Relaxed structures: P63/mmc ScAl3C3(0001) on R3m MoS2(0001)

2 cells of ScAl3C3(0001) on 2 of MoS2(0001), with [2-1-10] along [1-210]; the film is strained by −4.9% and −4.9% in the plane and +2.1% along its normal. The learned potential PET-MAD placed the film on the substrate, for up to three pairs of terminations. DFT then relaxed up to 6 Å on each side of the interface, with the rest of the substrate held and the rest of the film rigid, and the same atoms of each slab alone.

The interface (18 Al, 18 C, 8 Mo, 16 S and 6 Sc atoms), relaxed in r2SCAN+rVV10:
66
Lattice="3.1776 0 0 0 5.5037 0 0 0 64" pbc="T T F"
S 1.587 0.926 7.67
S 3.175 3.678 7.67
Mo 3.175 0.008 9.224
Mo 1.586 2.76 9.224
S 1.587 0.927 10.778
S 3.176 3.679 10.778
S 0 0 13.813
S 1.589 2.752 13.813
Mo 0 1.835 15.367
Mo 1.589 4.586 15.367
S 0 0 16.922
S 1.589 2.752 16.922
S 0 1.835 20.015
S 1.589 4.586 20.015
Mo 1.589 0.917 21.57
Mo 0 3.669 21.57
S 0 1.835 23.125
S 1.589 4.586 23.125
S 1.585 2.75 26.144
S 3.173 5.501 26.098
Mo 3.173 1.774 27.677
Mo 1.584 4.638 27.672
S 1.585 2.774 29.223
S 3.173 5.478 29.261
Sc 3.172 1.885 31.326
C 1.583 0.843 32.41
C 3.171 3.448 32.801
Al 3.172 5.319 33.101
Al 1.583 2.601 33.379
Al 3.171 3.537 35.144
Al 1.583 0.767 35.347
C 3.171 5.369 35.327
C 1.583 2.605 35.405
Al 1.582 2.603 37.391
Al 3.171 5.355 37.391
C 1.583 0.77 38.142
C 3.171 3.522 38.142
Sc 3.171 1.686 39.61
Sc 1.582 4.438 39.61
C 1.582 2.605 41.076
C 3.171 5.357 41.076
Al 1.583 0.77 41.828
Al 3.172 3.521 41.828
C 1.583 0.769 43.869
Al 1.583 2.603 43.87
C 3.171 3.521 43.869
Al 3.171 5.354 43.87
Al 1.583 0.77 45.911
Al 3.172 3.522 45.911
C 1.582 2.603 46.661
C 3.171 5.355 46.661
Sc 3.172 1.687 48.129
Sc 1.583 4.439 48.129
C 1.582 0.769 49.596
C 3.17 3.521 49.596
Al 1.581 2.604 50.349
Al 3.17 5.356 50.349
Al 3.17 3.509 52.322
C 3.168 5.351 52.341
C 1.581 2.615 52.441
Al 1.58 0.782 52.553
Al 3.168 5.324 54.327
Al 1.581 2.549 54.655
C 1.578 0.665 54.927
C 3.169 3.601 55.381
Sc 1.579 4.676 56.369

The strained slab of P63/mmc ScAl3C3(0001) alone (18 Al, 18 C and 6 Sc atoms), relaxed in r2SCAN+rVV10:
42
Lattice="3.1776 0 0 0 5.5037 0 0 0 38.4" pbc="T T F"
Sc 3.17 1.896 6.694
C 1.581 0.845 7.684
C 3.17 3.441 8.108
Al 3.17 5.31 8.44
Al 1.581 2.603 8.724
Al 3.17 3.535 10.52
C 3.17 5.373 10.621
Al 1.581 0.766 10.738
C 1.581 2.602 10.73
Al 1.581 2.6 12.721
Al 3.17 5.352 12.721
C 1.581 0.767 13.472
C 3.17 3.519 13.472
Sc 3.17 1.683 14.94
Sc 1.581 4.435 14.94
C 1.581 2.602 16.406
C 3.17 5.354 16.406
Al 1.582 0.767 17.157
Al 3.171 3.518 17.157
C 1.581 0.766 19.199
Al 1.581 2.599 19.2
C 3.17 3.517 19.199
Al 3.17 5.351 19.2
Al 1.582 0.767 21.241
Al 3.17 3.519 21.241
C 1.581 2.6 21.991
C 3.17 5.352 21.991
Sc 3.171 1.684 23.459
Sc 1.582 4.436 23.459
C 1.58 0.766 24.926
C 3.169 3.518 24.926
Al 1.58 2.601 25.679
Al 3.168 5.353 25.679
Al 3.169 3.506 27.652
C 3.167 5.348 27.671
C 1.58 2.612 27.77
Al 1.578 0.779 27.883
Al 3.167 5.321 29.657
Al 1.579 2.546 29.985
C 1.577 0.662 30.257
C 3.168 3.598 30.711
Sc 1.578 4.673 31.699
